Relaxed structures: Sc2GaSn3

Films of Sc2GaSn3 with (001) faces were cut to different thicknesses. Each has the bulk's composition, and bare surfaces. Indices refer to the conventional cell of the ordered crystal (I41/amd). The in-plane lattice was held at the bulk's, and all atoms relaxed.

The (001) surface of Sc2GaSn3 (I41/amd), 7.5 Å film, relaxed in r2SCAN:
6
Lattice="4.1554 0 0 0 4.1554 0 0 0 18.402" pbc="T T F"
Sn 2.078 2.078 6.387
Sc 0 0 6.842
Ga 2.078 0 9.201
Sn 0 2.078 9.201
Sc 2.078 2.078 11.56
Sn 0 0 12.015

The (001) surface of Sc2GaSn3 (I41/amd), 7.5 Å film, relaxed in PBEsol:
6
Lattice="4.1285 0 0 0 4.1285 0 0 0 18.402" pbc="T T F"
Sn 2.064 2.064 6.451
Sc 0 0 6.882
Ga 2.064 0 9.201
Sn 0 2.064 9.201
Sc 2.064 2.064 11.52
Sn 0 0 11.951

The (001) surface of Sc2GaSn3 (I41/amd), 7.5 Å film, relaxed in r2SCAN+D3(BJ):
6
Lattice="4.1313 0 0 0 4.1313 0 0 0 18.402" pbc="T T F"
Sn 2.066 2.066 6.388
Sc 0 0 6.85
Ga 2.066 0 9.201
Sn 0 2.066 9.201
Sc 2.066 2.066 11.552
Sn 0 0 12.014

The (001) surface of Sc2GaSn3 (I41/amd), 22.6 Å film, relaxed in r2SCAN:
18
Lattice="4.1554 0 0 0 4.1554 0 0 0 33.4951" pbc="T T F"
Sn 2.078 2.078 6.282
Sc 0 0 6.703
Ga 2.078 0 8.956
Sn 0 2.078 9.011
Sc 2.078 2.078 11.415
Sn 0 0 11.846
Sn 2.078 0 13.978
Sc 0 2.078 14.407
Ga 0 0 16.748
Sn 2.078 2.078 16.748
Sc 2.078 0 19.089
Sn 0 2.078 19.517
Sn 0 0 21.649
Sc 2.078 2.078 22.08
Sn 2.078 0 24.485
Ga 0 2.078 24.539
Sc 0 0 26.792
Sn 2.078 2.078 27.213

The (001) surface of Sc2GaSn3 (I41/amd), 22.6 Å film, relaxed in PBEsol:
18
Lattice="4.1285 0 0 0 4.1285 0 0 0 33.4951" pbc="T T F"
Sn 2.064 2.064 6.464
Sc 0 0 6.874
Ga 2.064 0 9.109
Sn 0 2.064 9.148
Sc 2.064 2.064 11.521
Sn 0 0 11.905
Sn 2.064 0 14.039
Sc 0 2.064 14.429
Ga 0 0 16.748
Sn 2.064 2.064 16.748
Sc 2.064 0 19.066
Sn 0 2.064 19.456
Sn 0 0 21.591
Sc 2.064 2.064 21.974
Sn 2.064 0 24.347
Ga 0 2.064 24.386
Sc 0 0 26.622
Sn 2.064 2.064 27.032

The (001) surface of Sc2GaSn3 (I41/amd), 22.6 Å film, relaxed in r2SCAN+D3(BJ):
18
Lattice="4.1313 0 0 0 4.1313 0 0 0 33.4951" pbc="T T F"
Sn 2.066 2.066 6.352
Sc 0 0 6.78
Ga 2.066 0 9.034
Sn 0 2.066 9.078
Sc 2.066 2.066 11.464
Sn 0 0 11.883
Sn 2.066 0 14.008
Sc 0 2.066 14.424
Ga 0 0 16.748
Sn 2.066 2.066 16.748
Sc 2.066 0 19.072
Sn 0 2.066 19.488
Sn 0 0 21.612
Sc 2.066 2.066 22.031
Sn 2.066 0 24.417
Ga 0 2.066 24.461
Sc 0 0 26.715
Sn 2.066 2.066 27.143
